Relaxed structures from a DFT study of antisite disorder in Al2Y (Fd-3m); long-range order parameter 0.01, where 1 is ordered and 0 random

They can include metastable forms, forms that only their symmetry keeps from distorting, and reference structures, such as a clean host or a free molecule. Many lattices were held, and may come from another functional. Learned potentials proposed many of the starting structures, and made any amorphous part.

A periodic cell (136 Al and 68 Y atoms), relaxed in PBEsol with the lattice free:
204
Lattice="4.1186 -12.3085 7.9429 -12.2542 -8.0711 -3.8184 8.0747 -7.8991 -15.3413" pbc="T T T"
Al -3.076 -14.146 -17.094
Al -5.469 -15.057 -15.963
Al -2.454 -17.956 -15.782
Y -0.529 -15.592 -15.799
Y 3.862 -12.259 -15.394
Al -2.12 -12.905 -14.785
Al 1.93 -14.489 -14.488
Al 2.367 -17.059 -14.342
Y 0.626 -11.686 -14.348
Al 2.855 -9.447 -14.303
Al 7.445 -8.837 -14.145
Al -0.502 -18.109 -13.798
Y -3.582 -15.321 -13.681
Al 6.261 -12.749 -13.475
Y 4.623 -15.282 -13.155
Al 5.247 -10.232 -13.25
Y -3.435 -19.064 -13.092
Al -0.593 -14.428 -13.049
Y -1.675 -23.747 -12.929
Al 3.79 -18.444 -12.493
Al 1.084 -9.112 -12.352
Al 1.775 -13.439 -12.063
Al 6.58 -17.558 -11.956
Y -2.865 -11.927 -12
Al 8.124 -11.894 -11.98
Al 2.818 -11.088 -11.995
Y -0.323 -20.467 -11.768
Y 3.318 -21.43 -11.696
Y 1.54 -16.365 -11.546
Al 7.085 -9.452 -11.377
Al -0.024 -11.344 -11.268
Y -1.694 -16.968 -11.157
Y 1.046 -23.953 -11.114
Y 3.886 -8.359 -11.132
Y -6.035 -12.493 -10.922
Y 7.387 -14.583 -10.83
Al -1.976 -9.096 -10.827
Al -3.918 -14.701 -10.663
Al -6.547 -15.376 -10.603
Al 3.84 -14.257 -10.617
Y 5.416 -11.775 -10.57
Al 4.577 -16.767 -10.342
Y -1.084 -13.932 -10.192
Al -1.471 -25.437 -10.097
Al 5.356 -19.301 -10.125
Al -3.06 -19.914 -9.993
Al -1.597 -22.611 -9.825
Y -4.721 -17.46 -9.64
Al 7.306 -17.22 -9.454
Al 1.322 -9.673 -9.542
Y 2.543 -19.088 -9.447
Al 5.604 -6.333 -9.418
Y 5.942 -22.059 -9.238
Al 3.213 -24.703 -9.086
Al -8.191 -13.24 -8.992
Y 1.802 -12.831 -9.04
Al -3.72 -12.353 -9.024
Al 6.204 -9.183 -8.794
Al 0.276 -15.99 -8.692
Al 2.847 -15.768 -8.664
Al 3.684 -10.211 -8.721
Y -0.628 -18.936 -8.646
Al 9.582 -18.559 -8.639
Al -5.456 -14.34 -8.409
Y -1.195 -10.937 -8.443
Y -8.732 -9.994 -8.355
Al 9.044 -21.388 -8.274
Al -2.474 -15.96 -8.21
Y 5.536 -14.574 -8.16
Y 1.531 -22.222 -8.109
Al 7.03 -19.477 -7.911
Al -0.081 -8.032 -7.854
Al 8.512 -13.785 -7.825
Al -2.807 -8.419 -7.812
Al -6.195 -11.697 -7.711
Al 6.535 -11.671 -7.621
Y 2.941 -7.349 -7.572
Y 4.69 -17.695 -7.292
Y -0.935 -24.489 -7.159
Al -1.692 -21.406 -7.158
Al -0.664 -13.849 -7.154
Al 4.205 -20.726 -7.085
Al 1.69 -17.602 -7.096
Al 4.017 -12.281 -7.148
Al -1.645 -5.827 -6.904
Y -3.345 -18.743 -6.848
Al -5.254 -16.418 -6.837
Al -3.689 -10.936 -6.735
Y 7.864 -16.606 -6.645
Y 1.553 -10.387 -6.406
Y -9.054 -12.383 -6.282
Al 4.635 -9.77 -6.303
Al -0.795 -17.006 -6.218
Al 9.026 -19.689 -6.044
Al -6.704 -14.26 -6.039
Y -6.145 -8.94 -5.951
Al -4.374 -21.423 -5.94
Y 2.567 -14.491 -5.848
Al -1.353 -9.395 -5.764
Y -3.26 -14.604 -5.494
Al -3.289 -23.933 -5.425
Al 2.76 -22.077 -5.357
Y 0.554 -20.009 -5.409
Y 0.984 -4.646 -5.445
Al -3.278 -7.573 -5.276
Al 6.38 -19.007 -5.192
Al -7.365 -16.93 -5.068
Y 6.406 -13.255 -5.113
Al 0.882 -7.797 -4.969
Al -8.806 -9.799 -4.768
Al -1.05 -22.534 -4.733
Al -5.697 -19.473 -4.693
Al 3.447 -19.344 -4.714
Al -0.246 -14.89 -4.651
Al 1.643 -17.198 -4.574
Y -1.184 -12.055 -4.639
Al 3.556 -11.594 -4.616
Al -2.237 -20.181 -4.451
Al -4.387 -17.316 -4.436
Y -6.495 -11.919 -4.289
Al 8.723 -17.788 -4.077
Al 8.557 -15.117 -4.134
Al -3.724 -10.502 -4.145
Y 3.96 -7.901 -4.101
Y 4.856 -16.641 -3.933
Al -1.044 -6.03 -3.933
Y -8.945 -14.564 -3.697
Al -5.989 -15.008 -3.564
Al 5.685 -10.575 -3.484
Al 1.474 -12.812 -3.418
Al -3.571 -22.166 -3.292
Al -4.739 -8.16 -3.252
Y -1.165 -17.509 -3.217
Al -7.261 -8.557 -3.018
Al -4.093 -13.153 -2.905
Y -1.597 -8.793 -2.755
Al 1.819 -15.369 -2.726
Al -10.211 -8.757 -2.711
Al -3.293 -6.001 -2.674
Al 5.046 -19.501 -2.519
Al -3.737 -15.852 -2.503
Y 4.461 -13.319 -2.497
Al 1.311 -6.757 -2.496
Al 0.281 -4.07 -2.473
Y 2.147 -9.859 -2.378
Y -6.634 -17.794 -2.2
Y -3.777 -19.339 -2.051
Al 7.092 -17.879 -2.018
Y 2.123 -18.549 -1.918
Y -1.223 -14.425 -1.876
Al -8.287 -10.813 -1.861
Al -6.62 -5.926 -1.856
Y -0.811 -21.623 -1.803
Al 6.274 -15.384 -1.674
Al -2.555 -11.556 -1.74
Al -0.084 -11.466 -1.745
Y -5.287 -10.473 -1.521
Y 0.59 -1.233 -1.539
Al -6.684 -13.266 -1.417
Al -8.357 -15.651 -0.743
Al -3.967 -7.676 -0.729
Y -1.147 -6.115 -0.667
Al -5.594 -15.652 -0.59
Al 3.539 -15.72 -0.621
Al 4.895 -17.834 -0.454
Al 3.991 -11.319 -0.461
Y 1.832 -13.333 -0.382
Al 0.761 -16.182 -0.267
Al -1.447 -3.141 -0.259
Al -2.864 -16.519 -0.198
Al 0.645 -8.305 -0.088
Al -6.594 -19.898 0.023
Y -9.431 -12.999 0.067
Y -0.765 -18.613 0.274
Y -3.934 -13.352 0.35
Al -0.997 -12.677 0.435
Y -2.065 -9.796 0.546
Al 7.267 -16.393 0.551
Y 1.409 -3.673 0.605
Y 5.457 -13.654 0.83
Al 0.81 -10.793 0.778
Al 2.919 -9.266 0.751
Al -3.865 -18.802 0.931
Al -7.167 -17.393 1.082
Al -6.445 -11.801 1.141
Al -6.942 -14.466 1.533
Al -4.664 -16.171 1.881
Al 2.451 -15.246 1.859
Al 0.81 -6.432 1.928
Y -1.326 -15.139 2.104
Al 3.288 -11.719 2.073
Al 0.93 -12.977 2.538
Al 0.617 -17.221 2.705
Al -2.11 -12.251 2.751
Al -1.973 -18.369 3.067
Al -8.066 -18.76 3.305
Y 1.515 -9.522 3.495
Al 4.35 -14.237 3.588
Y -5.012 -18.82 3.727
Al -3.453 -16.233 4.167
Al 2.7 -12.164 4.702
Al -0.936 -16.493 4.829
Y 1.673 -15.275 4.792
Al -0.088 -12.134 4.824

A periodic cell (136 Al and 68 Y atoms), relaxed in PBEsol with the lattice free:
204
Lattice="7.8278 -11.4433 3.8584 -16.2297 -4.1254 4.0795 -0.0801 -8.0031 -16.3917" pbc="T T T"
Al 1.326 -10.574 -15.226
Al -2.069 -10.161 -14.039
Y 1.849 -13.927 -13.723
Al -4.648 -10.994 -13.076
Al -0.846 -15.21 -12.798
Al -2.608 -12.869 -12.822
Al 0.375 -10.785 -12.692
Y -3.829 -7.974 -12.722
Al -10.61 -11.32 -12.588
Al -0.783 -8.252 -12.54
Al 3.873 -15.815 -12.44
Al -12.405 -13.29 -12.212
Y -7.667 -12.182 -12.063
Al -15.278 -12.126 -12.056
Y 5.808 -18.328 -11.649
Al 2.37 -18.265 -11.441
Y -3.3 -15.441 -11.234
Y -7.029 -15.34 -11.21
Al -2.563 -10.251 -11.2
Y -0.746 -18.102 -11.103
Al 1.329 -15.657 -11.142
Y -5.318 -18.316 -10.957
Al -12.854 -10.995 -10.85
Y 3.174 -13.264 -10.673
Y -0.42 -12.89 -10.73
Al 2.251 -10.33 -10.6
Al 0.72 -7.215 -10.484
Y -4.396 -12.551 -10.381
Y -5.865 -9.575 -10.218
Y 0.896 -20.68 -9.953
Y -10.532 -13.325 -9.996
Al -0.176 -9.745 -10.043
Al -1.588 -5.802 -10.041
Al 3.712 -16.401 -9.854
Al -3.48 -7.785 -9.664
Al -7.955 -17.661 -9.5
Y -10.838 -17.145 -9.451
Al -0.79 -15.672 -9.464
Al -8.518 -10.861 -9.511
Al -14.397 -12.68 -9.264
Al -7.095 -13.034 -9.093
Y -7.295 -20.549 -8.905
Al -13.103 -15.158 -8.942
Al 6.059 -17.174 -8.841
Al -5.062 -15.075 -8.823
Al -4.301 -20.314 -8.726
Y -2.826 -17.601 -8.659
Al -2.007 -11.201 -8.656
Al -11.009 -10.281 -8.59
Al 1.37 -14.651 -8.475
Y 1.121 -17.786 -8.417
Al -2.485 -13.966 -8.431
Al 1.303 -11.765 -8.417
Al -1.101 -7.974 -8.323
Al -13.754 -10.151 -8.058
Y 2.092 -8.352 -8.064
Y -8.602 -8.244 -8.111
Al 0.252 -5.657 -8.057
Al -8.304 -15.355 -8.045
Al 3.545 -13.28 -7.714
Y -1.477 -20.277 -7.562
Al -12.368 -12.441 -7.454
Al -4.325 -11.421 -7.454
Y -5.918 -17.509 -7.311
Al -11.038 -14.932 -7.252
Y -9.353 -12.391 -7.174
Al -6.86 -10.828 -7.187
Y -3.172 -5.935 -7.244
Al -5.353 -8.46 -7.135
Y -9.561 -19.086 -6.858
Al -0.11 -10.042 -6.941
Y 3.6 -16.152 -6.811
Al -3.635 -15.466 -6.536
Al -2.792 -9.222 -6.421
Al -7.796 -21.668 -6.123
Al -4.638 -19.95 -6.11
Y -0.525 -15.996 -6.098
Y -6.211 -13.785 -6.112
Al -0.477 -3.987 -6.055
Y -6.985 -5.995 -6.012
Al 1.164 -13.549 -5.906
Y 2.674 -10.852 -5.889
Al -2.981 -17.933 -5.721
Y -1.707 -12.223 -5.693
Al -10.321 -9.825 -5.731
Y -0.499 -7.356 -5.464
Al -9.649 -7.245 -5.506
Al -10.512 -16.795 -5.359
Al -7.914 -16.476 -5.398
Al -7.485 -8.952 -5.295
Al 1.851 -18.059 -5.192
Al 3.708 -13.632 -5.169
Al -7.066 -19.091 -4.979
Al -9.525 -14.303 -5.025
Al -11.285 -12.27 -4.965
Al -13.179 -9.836 -5.04
Y 6.501 -14.483 -4.848
Al 2.435 -8.009 -4.662
Y -4.927 -10.668 -4.559
Al -12.22 -14.904 -4.484
Al -4.971 -4.433 -4.448
Al 0.484 -10.047 -4.251
Al -2.2 -4.949 -4.309
Al 2.099 -15.516 -4.138
Al -3.184 -14.336 -4.149
Y -4.13 -7.407 -4.14
Y -8.27 -11.667 -3.959
Y -5.304 -16.308 -3.925
Al 4.91 -11.604 -3.883
Al -9.762 -18.858 -3.765
Al -11.56 -7.812 -3.724
Y 1.304 -5.009 -3.723
Al -2.088 -9.63 -3.612
Al -0.672 -2.638 -3.579
Al -2.103 -16.852 -3.519
Al 1.894 -12.455 -3.491
Al -7.818 -14.672 -3.172
Y -4.409 -19.219 -3.086
Al -5.519 -13.306 -3.102
Al -9.262 -9.027 -3.145
Al -9.044 -6.378 -3.139
Y -0.413 -14.287 -2.997
Al -11.39 -10.591 -2.979
Al -6.665 -8.414 -2.798
Al -6.484 -5.793 -2.766
Al -2.823 -12.07 -2.708
Al -7.713 -17.337 -2.564
Al -10.434 -16.278 -2.616
Al -7.42 -19.941 -2.417
Y 4.328 -14.066 -2.252
Al -13.882 -9.782 -2.309
Al 3.296 -7.082 -2.166
Y -10.639 -13.403 -2.124
Al -0.176 -11.29 -2.071
Y 2.783 -10.047 -2.079
Y 0.084 -7.971 -2.061
Al -3.879 -5.268 -2.104
Al -11.352 -5.719 -1.895
Al -4.405 -9.485 -1.767
Al -1.177 -4.957 -1.767
Al -5.784 -3.579 -1.379
Al -6.083 -15.211 -1.144
Y -8.795 -4.138 -1.127
Al -7.727 -12.934 -0.952
Al -9.431 -10.846 -1.007
Al 5.061 -11.44 -0.86
Al -2.714 -7.277 -0.881
Y -3.215 -15.947 -0.84
Al -12.657 -7.606 -0.77
Al -14.749 -5.964 -0.793
Al -8.707 -15.554 -0.602
Al -6.991 -9.866 -0.633
Al -1.603 -13.173 -0.499
Y -1.032 -2.161 -0.511
Y -9.46 -7.791 -0.38
Y 1.511 -5.208 -0.431
Y 1.573 -13.056 -0.292
Y -4.706 -12.441 -0.292
Al -11.861 -10.177 -0.316
Al -0.259 -15.451 -0.224
Y -2.03 -10.149 -0.125
Al 5.11 -8.803 -0.096
Y -5.69 -6.925 -0.033
Y -6.474 -18.147 0.134
Al 2.45 -7.991 0.339
Al 0.877 -10.169 0.369
Y -4.322 -1.53 0.488
Y -3.293 -4.44 0.643
Al -4.844 -9.753 0.921
Al -0.388 -7.465 0.882
Y 4.449 -13.801 1.154
Y -10.164 -13.077 1.236
Y -11.05 -5.216 1.332
Al -6.271 -3.98 1.257
Al -7.336 -11.531 1.441
Y -6.981 -14.493 1.681
Al -9.976 -10.066 1.711
Al -8.058 -5.991 1.745
Al -9.164 -16.698 1.768
Al -0.567 -4.544 1.784
Al -8.769 -3.297 1.75
Al -2.272 -12.633 1.936
Y 3.584 -10.42 1.901
Al -12.215 -8.452 1.857
Al -3.038 -7.132 1.877
Al -3.956 -14.591 2.041
Al -7.504 -8.779 2
Y -14.217 -6.267 2.206
Al -4.914 -11.816 2.69
Al 0.971 -9.065 2.836
Y 0.528 -12.132 2.856
Y -2.475 -9.852 2.917
Al -5.112 -8.423 3.068
Al -5.135 -5.72 3.085
Y -9.903 -7.553 3.572
Al -5.569 -15.369 4.045
Y -8.612 -10.957 4.173
Al -11.595 -10.203 4.15
Al -6.488 -12.976 4.529
Y -3.132 -13.022 4.863
Al -12.477 -7.781 4.921
Y -8.779 -14.995 5.066
Al -5.287 -14.691 6.533
Al -10.16 -12.389 6.469

A periodic cell (136 Al and 68 Y atoms), relaxed in PBEsol with the lattice free:
204
Lattice="-0.2157 15.3861 -0.0219 4.214 -3.8795 -16.1009 -16.5057 -3.6224 -4.0004" pbc="T T T"
Al -12.166 -1.448 -19.135
Al -7.729 1.54 -18.805
Y -11.899 4.815 -18.715
Al -7.321 7.361 -18.744
Al -10.256 2.273 -18.581
Y -5.819 -1.054 -18.506
Al -7.969 -5.642 -18.395
Al -10.735 -5.458 -18.409
Y -8.562 4.855 -18.106
Al -5.105 9.353 -18.115
Al -10.554 7.232 -17.875
Al -4.368 1.421 -17.703
Al -2.94 7.396 -17.549
Al -7.396 -3.277 -17.356
Al -2.779 -0.97 -17.168
Y -9.577 -0.892 -17.243
Al -11.639 -3.21 -17.13
Al -0.536 5.839 -17.099
Al -2.441 10.101 -17.12
Al -6.21 3.289 -16.961
Al -0.044 -0.011 -16.497
Y 1.202 2.944 -16.496
Y -5.621 6.482 -16.484
Al -7.008 0.708 -16.406
Al -8.536 7.732 -16.363
Y -4.54 -3.484 -16.266
Al -12.926 6.423 -16.323
Al -9.443 -4.337 -16.134
Y -0.373 -3.015 -16.145
Al -11.973 3.529 -16.105
Y 1.765 7.811 -15.982
Y -9.129 2.609 -15.904
Al -6.578 9.338 -15.91
Al -11.572 0.835 -15.772
Al -11.354 8.831 -15.835
Al -1.567 3.61 -15.656
Al -1.119 8.435 -15.492
Al -4.779 -0.474 -15.44
Al -4.356 3.981 -15.285
Al -3.896 8.607 -15.282
Al -7.078 -1.636 -15.213
Al -3.116 1.49 -15.163
Y 3.358 11.641 -15.162
Al -2.776 6.012 -15.138
Y -10.32 5.815 -14.981
Al -7.263 4.597 -14.925
Al -11.32 -1.774 -14.805
Y 2.517 -0.51 -14.828
Al -6.996 -4.097 -14.406
Al -2.514 -1.566 -14.445
Y 3.411 5.095 -14.31
Al -13.389 5.021 -14.063
Al -11.664 -4.384 -13.875
Y -9.184 0.185 -13.855
Y -5.978 1.954 -13.899
Y 0.038 5.487 -13.87
Al -7.574 6.951 -13.95
Y -0.41 1.307 -13.798
Y -2.617 10.883 -13.81
Al -11.141 2.719 -13.723
Al -9.208 -2.814 -13.642
Y -9.314 9.414 -13.601
Al -13.621 -2.454 -13.495
Al -4.875 -2.881 -13.403
Y 0.66 10.155 -13.443
Al -12.489 0.264 -13.258
Y -12.536 8.032 -13.155
Y -5.621 9.161 -12.98
Y -2.728 3.461 -12.858
Y -5.156 5.567 -12.774
Al 2.041 7.583 -12.847
Y -2.233 7.879 -12.716
Al -3.313 0.299 -12.61
Al -6.033 -0.711 -12.473
Y 2.692 2.497 -12.461
Y -8.427 3.891 -12.352
Y -0.279 -1.805 -12.344
Al -9.827 6.785 -12.203
Al -11.513 4.759 -12.095
Al 2.348 12.385 -12.071
Y -13.997 2.72 -12.035
Al 2.628 -0.384 -11.837
Al -0.014 3.405 -11.655
Al -13.335 -4.389 -11.61
Al -10.249 -3.995 -11.439
Al -7.784 1.063 -11.391
Y -7.122 -3.787 -11.266
Al -9.27 -1.283 -11.262
Al -7.362 6.935 -11.261
Al 2.156 5.34 -11.175
Al -1.277 10.812 -11.165
Al -1.35 5.614 -11.104
Y -14.576 5.966 -11.104
Y -10.682 1.621 -10.891
Al 0.536 0.911 -10.761
Y -5.039 2.132 -10.809
Y -12.304 -1.691 -10.744
Al -3.583 9.665 -10.664
Y -3.825 -2.456 -10.621
Al -11.806 6.706 -10.276
Y 0.175 7.99 -10.165
Al -12.964 8.9 -10.228
Al -6.928 -1.099 -10.002
Y -9.56 8.874 -9.985
Al -6.07 8.921 -10.048
Al -2.243 3.524 -9.875
Al 1.002 11.042 -9.872
Al -6.408 4.81 -9.847
Al 1.699 -1.645 -9.723
Y -2.273 0.613 -9.657
Al -12.284 3.815 -9.747
Y -9.443 5.294 -9.491
Y -3.9 6.672 -9.491
Al -0.983 -2.271 -9.392
Al -7.901 2.68 -9.325
Al -11.825 10.974 -9.289
Y -13.483 1.015 -8.983
Al -14.858 3.64 -9.047
Y 1.036 3.462 -8.9
Y -14.597 -4.065 -8.675
Al -9.038 0.305 -8.731
Y -9.232 -2.699 -8.592
Al -7.238 7.129 -8.502
Al -1.236 5.497 -8.428
Al -14.41 7.806 -8.363
Al -7.554 10.206 -8.322
Al -4.636 10.682 -8.322
Al -6.079 -2.684 -8.221
Y -1.592 10.313 -8.05
Y -5.533 0.589 -8.032
Al -10.32 2.812 -7.89
Al -13.034 5.471 -7.937
Al -11.38 7.804 -7.827
Y 0.227 0.247 -7.617
Y -4.255 3.666 -7.622
Al -12.056 -2.854 -7.295
Y -3.123 -2.038 -7.256
Al -1.316 2.834 -7.346
Al -15.66 5.593 -7.234
Al -10.303 10.256 -7.187
Al -14.138 -1.283 -6.995
Al -0.316 7.544 -7.039
Al -3.701 8.529 -7.039
Y 0.68 12.638 -7.039
Al -13.172 9.686 -6.87
Y -7.629 4.417 -6.752
Al -10.571 5.47 -6.773
Al -5.541 6.636 -6.607
Y -11.188 0.225 -6.456
Al -2.91 0.927 -6.367
Al -6.043 9.383 -6.305
Y -7.674 -0.88 -6.217
Al 0.196 4.927 -6.187
Al -2.792 6.077 -6.239
Al 1.288 2.423 -5.98
Y -8.743 7.963 -5.968
Al -8.074 11.349 -5.989
Y -14.494 1.732 -5.909
Al -5.578 12.195 -5.684
Al -5.812 2.04 -5.47
Al -11.712 3.463 -5.423
Al -8.915 1.95 -5.3
Y -12.923 6.936 -5.298
Al -1.752 8.767 -5.266
Al -3.375 10.806 -5.262
Al -4.836 -0.617 -5.155
Al -2.444 3.608 -4.967
Y -10.259 -2.676 -4.867
Al -5.054 4.654 -4.897
Al -0.592 11.115 -4.861
Al -15.929 -1.128 -4.782
Al -11.47 9.682 -4.801
Al -0.743 1.324 -4.707
Y -13.968 11.701 -4.685
Al -15.99 6.502 -4.643
Al -13.253 -0.698 -4.457
Y -1.715 -1.433 -4.353
Al -9.71 5.205 -4.326
Al -7.095 6.205 -4.152
Al -14.217 4.109 -4.099
Y -4.444 7.814 -3.931
Y -0.973 6.439 -3.793
Al -6.261 10.278 -3.846
Al -7.352 12.837 -3.785
Al -7.406 3.581 -3.716
Al 0.171 3.678 -3.726
Al -12.533 1.687 -3.635
Al -10.141 0.013 -3.497
Al -10.284 7.715 -3.423
Al -9.025 10.425 -3.437
Y -7.103 0.487 -3.172
Al -4.042 0.118 -2.855
Al -4.932 2.669 -2.815
Al -3.447 5.012 -2.801
Y -4.52 12.469 -2.643
Y -2.019 9.727 -2.444
Al 0.116 0.228 -2.272
Y 0.265 12.61 -2.213
Y -2.091 2.29 -2.126
Y -7.52 8.23 -1.982
Al -5.838 5.708 -1.655
Al -0.859 4.845 -1.255
Al -2.407 14.414 -1.327
Al -0.177 7.579 -1.192
